Relaxed structures from a DFT study of an O vacancy holding one H in amorphous In-Ga oxide (In:Ga = 1:1)

They can include metastable forms and reference structures, such as a clean host or a free molecule. Learned potentials proposed many of the starting structures, and made any amorphous part.

A periodic cell (Ga36HIn36O107, charge +1), relaxed in r2SCAN:
180
Lattice="13.2056 0 0 0 13.2056 0 0 0 13.2056" pbc="T T T"
O 12.066 3.263 0.001
Ga 1.82 6.457 0.13
In 10.374 4.657 0.482
O 6.229 8.362 0.471
In 0.894 3.264 0.668
Ga 12.519 8.868 0.672
O 6.982 3.12 0.758
Ga 5.777 4.477 0.838
O 4.271 3.268 0.893
O 9.082 6.451 0.871
O 9.588 2.598 1.05
O 2.954 7.51 1.131
Ga 2.464 9.282 1.132
In 6.573 12.772 1.051
O 1.468 5.149 1.4
Ga 7.589 9.432 1.353
O 11.884 11.016 1.439
O 1.753 11.871 1.464
O 4.561 0.121 1.577
In 11.283 1.534 1.611
O 7.793 11.253 1.679
O 9.386 9.237 1.795
O 0.717 9.427 1.756
O 2.094 1.839 1.865
Ga 3.935 1.842 2.049
O 5.437 5.814 2.019
Ga 9.994 7.507 2.108
In 4.939 7.907 2.104
O 11.785 7.997 2.13
O 3.831 9.862 2.207
In 9.797 11.226 2.364
In 8.065 2.514 2.526
O 12.851 2.728 2.454
O 10.693 5.198 2.47
Ga 0.247 11.488 2.471
O 10.16 0.102 2.655
In 3.659 11.824 2.728
O 7.04 0.763 2.859
O 6.711 8.822 2.912
O 12.898 0.033 2.998
Ga 0.852 1.453 3.165
O 7.122 4.221 3.327
In 2.291 5.877 3.283
Ga 12.945 8.662 3.469
In 12.031 4.307 3.737
O 4.481 1.858 3.83
Ga 5.567 5.221 3.794
O 3.905 7.183 3.78
O 9.287 7.205 3.784
O 3.787 4.493 3.887
In 8.871 5.17 3.912
O 0.917 7.378 3.919
O 9.542 3.124 4.016
O 0.183 10.477 4.067
O 2.248 12.297 4.205
Ga 5.896 0.717 4.293
O 10.383 11.131 4.516
O 5.022 12.276 4.452
In 11.228 13.172 4.46
O 0.769 4.75 4.562
Ga 7.187 8.341 4.583
O 6.542 6.579 4.731
O 1.622 1.817 4.772
O 11.985 2.566 5.048
O 11.751 8.659 5.002
Ga 3.927 3.197 5.209
O 11.458 5.822 5.252
O 7.609 11.737 5.302
Ga 10.182 7.608 5.412
Ga 2.654 0.426 5.457
O 5.794 9.277 5.534
Ga 1.573 11.011 5.498
Ga 10.197 2.499 5.608
In 4.024 8.067 5.608
O 8.66 8.911 5.556
O 9.697 0.722 5.711
O 5.604 3.958 5.691
In 0.188 6.58 5.715
Ga 12.001 10.473 5.689
Ga 5.842 11.108 5.665
O 6.771 1.275 5.94
O 8.865 5.5 5.945
Ga 9.099 10.649 5.9
O 12.492 12.387 5.855
O 2.872 9.78 5.978
In 0.629 3.246 6.055
O 3.79 1.561 6.324
Ga 8.128 0.049 6.38
O 2.254 6.91 6.399
O 2.836 3.902 6.728
In 6.886 5.786 6.658
O 0.355 10.291 6.781
O 2.131 12.438 6.792
Ga 6.361 2.863 6.964
O 4.825 6.594 7.023
O 10.653 10.392 7.112
In 10.572 5.2 7.193
O 10.364 7.364 7.248
O 10.233 3.113 7.302
Ga 3.244 5.658 7.384
O 5.456 11.622 7.413
O 0.467 1.83 7.539
O 13.198 7.661 7.534
O 12.86 4.698 7.552
In 1.731 8.879 7.624
O 8.582 11.811 7.575
In 13.093 13.062 7.72
O 7.338 4.127 7.899
Ga 3.321 2.313 8.02
O 7.329 7.284 8.047
H 8.26 1.159 8.127
O 5.12 2.723 8.327
In 3.546 11.967 8.302
In 11.47 8.691 8.438
O 11.063 0.058 8.491
O 3.569 8.725 8.61
Ga 10.252 11.619 8.644
In 9.826 1.775 8.895
In 5.462 7.864 8.889
O 2.475 5.73 9.041
In 0.423 6.173 9.003
In 6.961 11.35 8.962
In 13.111 3.133 9.122
O 9.777 5.577 9.118
O 3.549 0.69 9.159
Ga 8.781 7.196 9.153
O 1.008 12.331 9.329
O 2.165 2.874 9.373
O 9.677 8.697 9.607
O 11.591 10.585 9.636
O 5.265 5.952 9.714
O 1.136 9.444 9.722
O 6.483 9.54 9.783
In 6.928 4.756 9.909
O 12.262 7.384 9.937
In 5.656 1.619 9.965
O 11.068 3.242 9.967
Ga 0.137 10.927 10.147
O 8.921 11.54 10.14
O 3.853 11.106 10.15
O 6.255 12.866 10.151
O 13.053 1.422 10.348
In 1.826 0.957 10.482
O 7.232 2.829 10.534
Ga 2.34 4.433 10.54
O 0.45 4.673 10.479
In 3.008 9.243 10.626
Ga 10.303 4.827 10.68
O 7.932 6.466 10.695
O 9.7 1.167 11.036
O 4.153 4.033 11.072
O 4.611 8.053 11.282
In 9.797 9.781 11.35
Ga 4.524 6.067 11.412
In 4.584 12.487 11.541
Ga 8.953 12.753 11.579
In 11.609 1.948 11.662
Ga 12.137 7.264 11.707
O 2.674 5.98 11.802
In 6.084 9.526 11.85
O 4.847 1.354 11.868
O 9.198 4.152 11.987
O 11.168 5.778 12.008
O 0.046 11.324 12.018
O 2.568 12.988 12.013
O 1.979 2.766 12.147
In 8.151 2.414 12.388
Ga 3.822 2.776 12.364
O 11.405 8.857 12.411
O 8.14 9.116 12.4
O 5.977 5.559 12.526
O 10.087 11.579 12.503
O 2.519 9.992 12.619
In 7.656 6.941 12.679
O 7.798 0.357 12.759
O 5.671 11.328 12.838
Ga 1.714 11.651 12.837
O 0.327 7.48 12.918
Ga 11.795 11.923 13.008
O 12.014 0.504 13.172

A periodic cell (Ga36HIn36O107, charge +1), relaxed in HSE06:
180
Lattice="13.2056 0 0 0 13.2056 0 0 0 13.2056" pbc="T T T"
O 12.171 3.322 0.007
Ga 1.863 6.414 0.148
In 10.466 4.617 0.489
In 0.957 3.281 0.643
O 6.369 8.44 0.567
Ga 12.567 8.71 0.602
O 7.094 3.283 0.735
O 4.373 3.264 0.879
Ga 5.807 4.552 0.861
O 9.119 6.396 0.855
O 2.992 7.58 1.002
In 6.574 12.779 1.045
O 9.628 2.584 1.133
Ga 2.45 9.334 1.055
O 1.553 5.141 1.447
O 11.835 11.106 1.458
O 1.707 11.877 1.456
O 4.566 0.119 1.597
In 11.3 1.509 1.646
O 0.693 9.381 1.681
Ga 7.489 9.474 1.651
O 9.303 9.228 1.82
O 7.77 11.287 1.781
O 2.125 1.869 1.868
Ga 3.965 1.856 2.04
O 5.426 5.856 2.064
Ga 9.977 7.503 2.074
In 4.887 7.926 2.071
O 11.755 8.007 2.093
O 3.816 9.907 2.129
O 12.878 2.722 2.437
In 9.809 11.231 2.371
In 8.077 2.557 2.527
O 10.739 5.155 2.468
Ga 0.199 11.525 2.458
O 10.166 0.09 2.682
In 3.639 11.836 2.719
O 7.005 0.834 2.816
O 12.905 0.068 3
O 6.53 8.894 3.097
Ga 0.872 1.478 3.163
O 7.172 4.285 3.321
In 2.288 5.844 3.358
Ga 12.955 8.663 3.419
In 12.083 4.266 3.719
O 3.8 7.278 3.735
O 4.488 1.883 3.83
Ga 5.623 5.226 3.819
O 9.318 7.179 3.764
In 8.966 5.147 3.926
O 0.843 7.318 3.903
O 9.532 3.101 4.02
O 3.845 4.547 3.971
O 0.214 10.473 4.014
O 2.272 12.292 4.22
Ga 5.898 0.728 4.278
O 5.04 12.276 4.429
O 10.369 11.134 4.514
In 11.227 13.177 4.461
O 0.806 4.7 4.579
Ga 7.069 8.357 4.729
O 1.601 1.8 4.792
O 6.468 6.604 4.82
O 11.738 8.708 4.916
O 11.989 2.518 5.026
Ga 3.979 3.198 5.243
O 11.489 5.714 5.21
Ga 10.177 7.72 5.33
O 7.595 11.737 5.301
Ga 2.639 0.426 5.47
O 8.627 8.935 5.523
Ga 1.564 11.001 5.477
Ga 10.201 2.48 5.589
In 3.966 8.044 5.595
O 9.703 0.704 5.713
O 5.665 3.926 5.724
In 0.174 6.53 5.718
O 5.738 9.286 5.718
Ga 11.985 10.473 5.673
Ga 5.83 11.133 5.676
O 12.496 12.375 5.821
O 6.781 1.271 5.928
O 8.815 5.401 5.949
Ga 9.088 10.667 5.892
O 2.834 9.752 5.982
In 0.605 3.218 6.081
O 3.785 1.546 6.332
Ga 8.128 0.051 6.375
O 2.26 6.859 6.358
In 6.899 5.749 6.702
O 0.337 10.289 6.74
O 2.893 3.884 6.751
O 2.126 12.427 6.798
Ga 6.405 2.839 7.005
In 10.578 5.195 7.112
O 4.822 6.6 7.053
O 10.445 7.356 7.086
O 10.635 10.371 7.091
O 10.2 3.118 7.259
Ga 3.238 5.647 7.376
O 5.463 11.677 7.41
O 12.926 4.7 7.529
O 0.025 7.645 7.506
O 0.401 1.844 7.582
In 1.696 8.919 7.639
O 8.563 11.804 7.563
In 13.057 13.076 7.675
Ga 3.342 2.321 8.037
O 7.235 4.157 8.027
H 8.255 1.186 8.097
O 7.34 7.241 8.111
O 5.157 2.63 8.341
In 3.581 12.046 8.271
O 11.052 0.014 8.445
In 11.437 8.598 8.412
O 3.514 8.699 8.65
Ga 10.233 11.587 8.62
In 5.453 7.953 8.739
In 9.869 1.749 8.845
O 9.982 5.665 9.034
In 0.486 6.156 8.98
In 6.953 11.352 8.961
O 2.536 5.721 9.053
O 3.516 0.709 9.181
In 13.101 3.172 9.176
Ga 8.742 7.042 9.255
O 0.868 12.409 9.343
O 2.163 2.878 9.364
O 9.684 8.551 9.587
O 11.53 10.525 9.631
O 1.136 9.551 9.689
O 6.338 9.583 9.763
O 11.041 3.253 9.855
O 5.302 6.247 9.911
O 12.402 7.436 9.916
In 5.654 1.577 10.014
In 6.555 4.655 10.008
Ga 0.062 10.963 10.14
O 3.787 11.191 10.111
O 8.897 11.48 10.105
O 6.229 12.833 10.159
In 1.763 0.963 10.453
O 13.043 1.565 10.508
Ga 2.435 4.404 10.549
O 0.524 4.717 10.482
O 7.184 2.819 10.625
Ga 10.122 4.817 10.626
In 2.987 9.355 10.61
O 8.161 5.988 10.767
O 9.682 1.084 10.931
O 4.344 3.913 10.916
In 9.858 9.725 11.267
Ga 8.961 12.711 11.536
Ga 4.529 6.398 11.563
Ga 12.117 7.167 11.642
O 4.486 8.271 11.568
In 4.538 12.473 11.555
In 11.452 2.098 11.678
O 4.899 1.295 11.938
O 11.017 5.792 11.942
O 2.797 5.851 11.884
In 6.148 9.549 11.886
O 9.597 3.709 11.996
O 8.137 8.887 12.027
O 13.179 11.396 12.002
O 2.528 13.039 12.003
O 2.113 2.908 12.142
Ga 3.946 2.8 12.327
In 8.133 2.355 12.414
O 11.44 8.79 12.371
O 10.05 11.495 12.457
O 5.958 5.701 12.583
In 7.751 6.927 12.639
O 2.421 10.08 12.573
O 7.847 0.318 12.778
O 5.695 11.352 12.822
Ga 1.631 11.726 12.823
O 0.312 7.314 12.885
Ga 11.72 11.957 13.003
O 11.834 0.547 13.124

A periodic cell (Ga36HIn36O107, charge -1), relaxed in r2SCAN:
180
Lattice="13.2056 0 0 0 13.2056 0 0 0 13.2056" pbc="T T T"
Ga 1.902 6.374 0.106
In 10.553 4.624 0.463
In 1.001 3.268 0.561
O 6.431 8.441 0.567
Ga 12.616 8.623 0.562
O 4.43 3.245 0.821
O 7.191 3.252 0.758
Ga 5.896 4.511 0.887
O 9.158 6.424 0.852
O 3.046 7.533 0.958
Ga 2.465 9.277 1.017
In 6.553 12.773 0.974
O 9.732 2.523 1.094
O 1.607 5.117 1.4
O 4.517 0.126 1.51
O 11.806 11.244 1.537
O 1.659 11.895 1.45
O 0.708 9.328 1.64
In 11.368 1.41 1.703
Ga 7.546 9.498 1.662
O 7.799 11.315 1.755
O 2.077 1.928 1.883
O 9.356 9.281 1.898
Ga 3.913 1.863 1.992
O 5.533 5.803 2.112
Ga 9.99 7.541 2.07
In 4.942 7.872 2.059
O 11.789 7.954 2.064
O 3.816 9.858 2.099
O 12.847 2.866 2.289
In 8.214 2.431 2.549
O 10.694 5.099 2.469
In 9.799 11.347 2.537
Ga 0.155 11.734 2.521
In 3.578 11.818 2.615
O 7.009 0.762 2.718
O 10.112 0.227 2.896
O 12.886 0.254 2.999
O 6.563 8.891 3.096
Ga 0.774 1.732 3.269
O 7.194 4.126 3.327
In 2.3 5.789 3.331
Ga 12.995 8.705 3.365
O 3.843 7.207 3.706
O 4.48 1.789 3.767
In 11.958 4.157 3.796
O 9.338 7.149 3.752
O 3.837 4.437 3.892
Ga 5.652 5.078 3.879
In 8.937 5.12 3.852
O 0.925 7.387 3.862
O 0.193 10.543 3.976
Ga 5.839 0.566 4.132
O 9.612 3.04 4.131
O 2.226 12.32 4.162
O 4.994 12.082 4.256
O 0.788 4.719 4.538
O 10.316 11.124 4.594
In 11.168 0.596 4.729
O 1.848 1.941 4.735
Ga 7.111 8.293 4.708
O 12.384 2.355 4.824
O 6.611 6.507 4.759
O 11.784 8.738 4.878
O 7.565 11.433 5.146
Ga 4.002 3.095 5.199
O 11.488 5.775 5.161
Ga 10.294 7.653 5.282
Ga 2.682 0.431 5.401
Ga 1.547 11.032 5.412
In 0.212 6.55 5.642
In 3.913 8.018 5.555
O 8.662 8.784 5.568
Ga 11.935 10.609 5.576
Ga 5.769 11.009 5.573
O 5.637 3.953 5.682
O 5.721 9.159 5.702
O 6.525 0.837 5.802
O 12.396 12.504 5.763
O 9.447 0.841 5.854
Ga 8.959 2.789 5.934
O 8.838 5.094 5.94
O 2.791 9.755 5.924
Ga 9.086 10.522 5.908
In 0.752 3.238 6.082
Ga 7.99 13.029 6.088
O 3.84 1.476 6.325
O 2.29 6.769 6.29
O 2.946 3.84 6.729
In 6.949 5.807 6.707
O 0.292 10.424 6.712
O 2.122 12.445 6.743
Ga 6.714 2.918 6.907
O 4.855 6.618 7.014
O 10.382 3.034 7.136
In 10.681 5.114 7.098
O 10.476 7.28 7.056
O 10.663 10.324 7.107
Ga 3.312 5.598 7.311
O 5.434 11.533 7.333
O 0.075 7.693 7.434
O 12.982 4.726 7.481
O 8.543 11.75 7.452
O 0.445 1.836 7.563
In 1.666 9.039 7.635
In 13.129 13.041 7.629
Ga 3.523 2.278 8.023
O 7.398 7.383 8.03
O 5.368 2.51 8.2
O 7.118 4.399 8.165
In 3.592 12.038 8.22
In 11.452 8.597 8.344
O 11.124 13.189 8.437
H 8.254 1.217 8.579
O 3.499 8.735 8.613
Ga 10.252 11.588 8.563
In 5.465 7.998 8.655
In 9.939 1.744 8.776
In 0.582 6.182 8.905
In 6.981 11.308 8.872
O 9.956 5.622 8.989
O 2.634 5.732 9.001
In 13.152 3.168 9.143
O 3.61 0.682 9.175
Ga 8.742 7.027 9.217
O 2.279 2.884 9.298
O 0.948 12.396 9.324
O 9.723 8.52 9.559
O 11.548 10.525 9.633
O 1.123 9.559 9.693
O 11.098 3.263 9.826
O 12.438 7.415 9.833
O 6.348 9.579 9.756
In 5.931 1.542 9.905
O 5.337 6.414 9.978
O 8.935 11.479 10.03
In 6.493 4.716 10.119
Ga 0.067 10.999 10.14
O 3.801 11.189 10.077
O 6.302 12.758 10.131
In 1.854 1.005 10.434
O 0.609 4.732 10.417
O 13.113 1.561 10.487
Ga 2.525 4.416 10.48
Ga 10.136 4.808 10.593
In 2.996 9.367 10.605
O 7.249 2.893 10.698
O 4.434 3.954 10.843
O 8.176 6.044 10.766
O 9.771 1.085 10.986
In 9.927 9.736 11.211
In 4.562 12.509 11.48
Ga 9.003 12.704 11.477
Ga 4.561 6.502 11.623
Ga 12.154 7.162 11.562
In 11.514 2.099 11.666
O 4.466 8.36 11.688
O 5.01 1.31 11.818
O 2.845 5.859 11.832
O 10.999 5.848 11.892
In 6.193 9.58 11.878
O 9.64 3.739 11.993
O 8.199 8.956 12.04
O 13.18 11.41 11.999
O 2.558 13.049 12.011
O 2.22 2.892 12.057
Ga 4.067 2.804 12.244
O 11.505 8.788 12.328
In 8.235 2.323 12.43
O 10.091 11.499 12.41
O 5.984 5.7 12.6
In 7.8 6.965 12.628
O 2.389 10.081 12.561
O 7.861 0.277 12.716
O 0.354 7.264 12.813
O 5.654 11.358 12.809
Ga 1.629 11.743 12.819
O 12.277 3.468 13.023
Ga 11.731 11.967 13.022
O 11.944 0.561 13.135

A periodic cell (Ga36HIn36O107, charge -1), relaxed in HSE06:
180
Lattice="13.2056 0 0 0 13.2056 0 0 0 13.2056" pbc="T T T"
Ga 1.914 6.387 0.121
In 10.557 4.628 0.465
In 1.017 3.307 0.567
O 6.433 8.474 0.572
Ga 12.615 8.603 0.568
O 7.233 3.33 0.742
O 4.49 3.225 0.802
O 9.199 6.45 0.833
Ga 5.9 4.546 0.891
O 3.061 7.564 0.928
In 6.569 12.773 0.935
Ga 2.458 9.295 1.001
O 9.72 2.495 1.105
O 1.628 5.139 1.426
O 1.655 11.889 1.442
O 4.536 0.111 1.499
O 11.793 11.241 1.541
O 0.705 9.317 1.638
In 11.37 1.42 1.724
Ga 7.533 9.525 1.679
O 7.81 11.337 1.75
O 2.126 1.926 1.825
O 9.337 9.298 1.925
Ga 3.961 1.855 1.964
O 5.496 5.818 2.123
Ga 9.974 7.568 2.08
In 4.931 7.886 2.059
O 11.775 7.959 2.067
O 3.819 9.876 2.064
O 12.888 2.832 2.316
In 8.181 2.476 2.536
O 10.684 5.003 2.483
Ga 0.15 11.712 2.513
In 9.803 11.349 2.565
In 3.586 11.816 2.601
O 6.994 0.798 2.653
O 10.164 0.207 2.928
O 12.916 0.24 2.985
O 6.563 8.879 3.095
Ga 0.857 1.664 3.178
O 7.199 4.186 3.303
In 2.307 5.792 3.376
Ga 12.985 8.689 3.375
O 4.483 1.791 3.746
O 3.804 7.253 3.693
In 12.02 4.173 3.786
O 9.37 7.109 3.752
O 3.848 4.452 3.925
Ga 5.659 5.095 3.888
In 8.967 5.085 3.899
O 0.882 7.348 3.865
O 0.195 10.531 3.974
Ga 5.845 0.557 4.082
O 9.504 2.991 4.168
O 5.028 12.062 4.202
O 2.259 12.291 4.163
O 0.797 4.697 4.551
O 10.305 11.078 4.6
O 1.772 1.883 4.729
Ga 7.09 8.291 4.716
In 11.167 0.638 4.751
O 6.565 6.523 4.792
O 12.274 2.42 4.897
O 11.777 8.731 4.881
O 7.587 11.386 5.132
Ga 4.039 3.093 5.21
O 11.501 5.753 5.175
Ga 10.304 7.62 5.29
Ga 2.663 0.419 5.404
Ga 1.552 11.01 5.406
Ga 5.784 11.002 5.532
In 3.9 7.996 5.565
O 8.654 8.74 5.574
Ga 11.926 10.601 5.575
O 6.552 0.792 5.732
O 5.655 3.95 5.687
In 0.216 6.529 5.662
O 5.693 9.162 5.675
O 12.365 12.508 5.756
O 9.453 0.802 5.894
O 2.754 9.708 5.936
Ga 9.09 10.473 5.915
Ga 8.926 2.708 5.97
O 8.829 5.168 5.966
In 0.714 3.202 6.073
Ga 7.992 12.984 6.063
O 2.305 6.684 6.222
O 3.826 1.473 6.295
O 2.966 3.81 6.742
In 6.95 5.847 6.731
O 0.281 10.44 6.704
O 2.14 12.413 6.734
Ga 6.715 2.963 6.954
O 4.839 6.636 7.037
In 10.66 5.097 7.107
O 10.522 7.261 7.063
O 10.662 10.302 7.117
O 10.331 3.035 7.171
Ga 3.312 5.576 7.306
O 5.466 11.518 7.294
O 0.117 7.69 7.437
O 8.536 11.716 7.445
O 12.983 4.708 7.489
O 0.447 1.822 7.576
In 13.099 13.035 7.608
In 1.644 9.084 7.669
Ga 3.522 2.274 8.016
O 7.386 7.396 8.072
O 5.374 2.45 8.199
O 7.033 4.441 8.19
In 3.659 12.045 8.165
In 11.449 8.576 8.358
O 11.108 13.176 8.435
H 8.256 1.236 8.634
O 3.475 8.732 8.626
Ga 10.241 11.575 8.559
In 5.443 8.002 8.68
In 9.957 1.733 8.798
In 0.592 6.169 8.893
In 6.989 11.305 8.861
O 9.919 5.597 9.005
O 2.627 5.718 8.988
O 3.545 0.66 9.101
In 13.193 3.165 9.157
O 2.299 2.875 9.327
Ga 8.725 7.017 9.26
O 0.859 12.405 9.315
O 9.737 8.493 9.584
O 11.525 10.51 9.639
O 1.114 9.586 9.707
O 11.139 3.248 9.833
O 12.459 7.407 9.827
O 6.319 9.606 9.751
In 6.009 1.567 9.909
O 5.331 6.443 10.006
O 3.759 11.219 10.036
O 8.927 11.495 10.028
O 6.242 12.77 10.045
In 6.485 4.753 10.159
Ga 0.032 11.001 10.153
In 1.838 0.937 10.354
O 0.612 4.74 10.407
O 13.152 1.594 10.529
Ga 2.525 4.423 10.501
Ga 10.207 4.781 10.588
In 2.994 9.402 10.599
O 7.257 2.935 10.736
O 8.143 6.072 10.801
O 4.449 3.999 10.857
O 9.812 1.091 10.994
In 9.926 9.73 11.215
In 4.553 12.524 11.426
Ga 9.033 12.717 11.472
Ga 4.549 6.542 11.64
Ga 12.17 7.163 11.556
O 4.975 1.323 11.746
In 11.545 2.099 11.688
O 4.465 8.402 11.675
O 2.837 5.899 11.83
O 11.04 5.83 11.887
In 6.195 9.593 11.872
O 9.68 3.735 11.995
O 8.19 8.966 12.028
O 13.171 11.435 12.004
O 2.551 13.056 11.975
O 2.239 2.997 12.091
Ga 4.073 2.826 12.226
O 11.516 8.783 12.324
In 8.262 2.346 12.448
O 10.101 11.497 12.391
O 2.373 10.1 12.549
O 5.972 5.758 12.63
O 7.848 0.301 12.663
In 7.8 6.991 12.65
O 5.671 11.394 12.746
O 0.349 7.249 12.829
Ga 1.628 11.763 12.809
Ga 11.725 11.97 13.035
O 12.28 3.454 13.069
O 11.915 0.561 13.159

A periodic cell (Ga36HIn36O107, charge +1), relaxed in r2SCAN:
180
Lattice="13.2056 0 0 0 13.2056 0 0 0 13.2056" pbc="T T T"
Ga 1.796 6.455 0.153
In 10.43 4.61 0.383
In 0.89 3.286 0.603
O 6.365 8.357 0.565
O 7.047 3.192 0.719
Ga 12.529 8.886 0.665
Ga 5.805 4.508 0.836
O 4.324 3.289 0.894
O 9.025 6.279 0.887
O 9.625 2.602 1.09
O 2.953 7.546 1.092
Ga 2.465 9.328 1.086
In 6.627 12.708 1.182
O 1.494 5.14 1.409
O 11.947 10.978 1.374
In 11.33 1.485 1.52
O 1.764 11.882 1.454
O 4.597 0.124 1.608
Ga 7.58 9.323 1.639
O 2.117 1.869 1.815
O 9.374 9.043 1.835
O 0.749 9.415 1.759
O 7.82 11.155 1.808
Ga 3.952 1.856 2.046
O 5.432 5.87 1.971
O 11.153 5.452 2.111
Ga 10.13 7.249 2.072
In 4.886 7.93 2.057
O 11.794 8.114 2.159
O 3.813 9.854 2.22
In 9.89 11.109 2.217
O 12.852 2.742 2.362
O 10.203 0.021 2.517
In 8.053 2.577 2.517
Ga 0.267 11.501 2.456
In 3.678 11.827 2.731
O 12.915 0.046 2.939
O 7.081 0.794 2.916
Ga 0.849 1.489 3.096
O 6.543 8.833 3.092
O 6.885 4.144 3.339
In 2.222 5.807 3.317
Ga 13.009 8.679 3.463
In 11.921 4.334 3.619
O 9.386 6.988 3.75
O 4.477 1.853 3.84
Ga 5.403 5.339 3.755
O 3.987 7.052 3.804
O 9.577 3.378 3.898
O 3.746 4.453 3.922
O 0.962 7.388 3.971
In 8.462 5.212 4.122
O 0.206 10.506 4.056
O 2.277 12.296 4.197
Ga 5.891 0.737 4.325
In 11.21 0.007 4.363
O 10.413 11.11 4.385
O 5.106 12.233 4.443
O 0.696 4.729 4.514
O 1.581 1.817 4.723
Ga 7.044 8.314 4.74
O 6.609 6.486 4.776
O 11.94 2.486 4.861
O 11.78 8.706 4.977
O 11.424 5.798 5.195
Ga 3.978 3.181 5.256
Ga 10.281 7.6 5.272
Ga 2.595 0.445 5.44
O 8.674 8.83 5.391
O 9.598 0.808 5.502
Ga 10.169 2.576 5.478
Ga 1.526 11.029 5.478
O 7.63 11.624 5.463
In 3.894 8.053 5.591
In 0.157 6.517 5.731
O 5.719 9.234 5.733
Ga 11.964 10.525 5.674
Ga 9.136 10.553 5.668
O 5.618 3.924 5.846
Ga 5.794 11.095 5.755
O 12.418 12.423 5.811
O 6.75 1.256 5.992
In 0.518 3.211 5.97
O 2.782 9.76 5.953
O 8.68 5.148 6.133
Ga 8.138 0.055 6.328
O 3.751 1.542 6.313
O 2.215 6.897 6.419
O 2.833 3.902 6.725
In 6.767 5.704 6.812
O 0.285 10.341 6.792
O 2.066 12.443 6.763
O 4.769 6.608 7.028
O 10.463 10.497 7.038
Ga 6.393 2.832 7.114
In 10.546 5.204 7.149
O 10.345 7.351 7.089
O 10.446 3.111 7.17
Ga 3.197 5.639 7.394
O 0.519 1.84 7.496
O 12.916 4.738 7.479
O 13.149 7.665 7.508
O 5.358 11.63 7.468
In 1.649 8.907 7.637
In 13.073 13.079 7.69
O 8.461 12.292 7.857
Ga 3.238 2.326 7.977
O 7.297 7.338 8.016
O 7.129 4.171 8.235
In 3.418 11.938 8.336
O 5.047 2.651 8.356
In 11.363 8.623 8.397
O 11.091 0.071 8.482
O 3.532 8.874 8.603
Ga 10.168 11.694 8.622
In 9.72 1.783 8.723
In 5.44 8.032 8.721
In 0.411 6.186 9.004
In 6.901 11.428 9.014
O 3.477 0.683 9.129
In 13.113 3.159 9.081
O 9.872 5.651 9.073
O 2.471 5.755 9.061
Ga 8.657 7.082 9.228
O 1.012 12.299 9.285
O 2.152 2.896 9.37
O 9.614 8.589 9.567
O 11.526 10.549 9.55
O 1.118 9.453 9.709
O 6.361 9.611 9.813
H 7.758 2.644 9.928
O 11.082 3.215 9.886
O 5.082 6.328 9.869
O 12.306 7.457 9.93
In 5.438 1.491 9.968
Ga 0.073 10.915 10.076
In 6.372 4.751 10.171
O 3.794 11.217 10.227
O 8.927 11.466 10.202
O 13.075 1.42 10.283
O 6.229 12.844 10.319
In 1.821 0.964 10.473
Ga 2.391 4.432 10.538
O 0.469 4.692 10.466
O 7.089 2.751 10.643
Ga 10.262 4.766 10.595
In 2.982 9.362 10.638
O 7.858 6.238 10.692
O 4.324 3.912 10.909
O 9.666 1.108 11.161
In 9.834 9.739 11.272
In 11.583 1.901 11.558
Ga 4.46 6.468 11.593
Ga 8.932 12.683 11.64
Ga 12.118 7.247 11.687
O 4.455 8.316 11.674
In 4.548 12.46 11.728
O 4.824 1.328 11.942
O 9.254 4.004 11.922
O 11.085 5.796 11.911
O 2.737 5.87 11.893
In 6.171 9.563 11.929
O 0.002 11.324 11.941
O 2.062 2.917 12.098
O 2.518 13.068 12.069
O 8.17 8.955 12.175
Ga 3.894 2.833 12.35
O 11.411 8.846 12.402
In 8.258 2.3 12.485
O 5.91 5.604 12.492
In 7.738 6.917 12.648
O 2.442 10.077 12.612
O 10.04 11.491 12.599
Ga 1.625 11.716 12.822
O 7.798 0.278 12.866
O 0.315 7.458 12.907
O 5.671 11.298 12.979
Ga 11.771 11.904 12.953
O 12.074 0.468 13.089
O 12.091 3.207 13.098
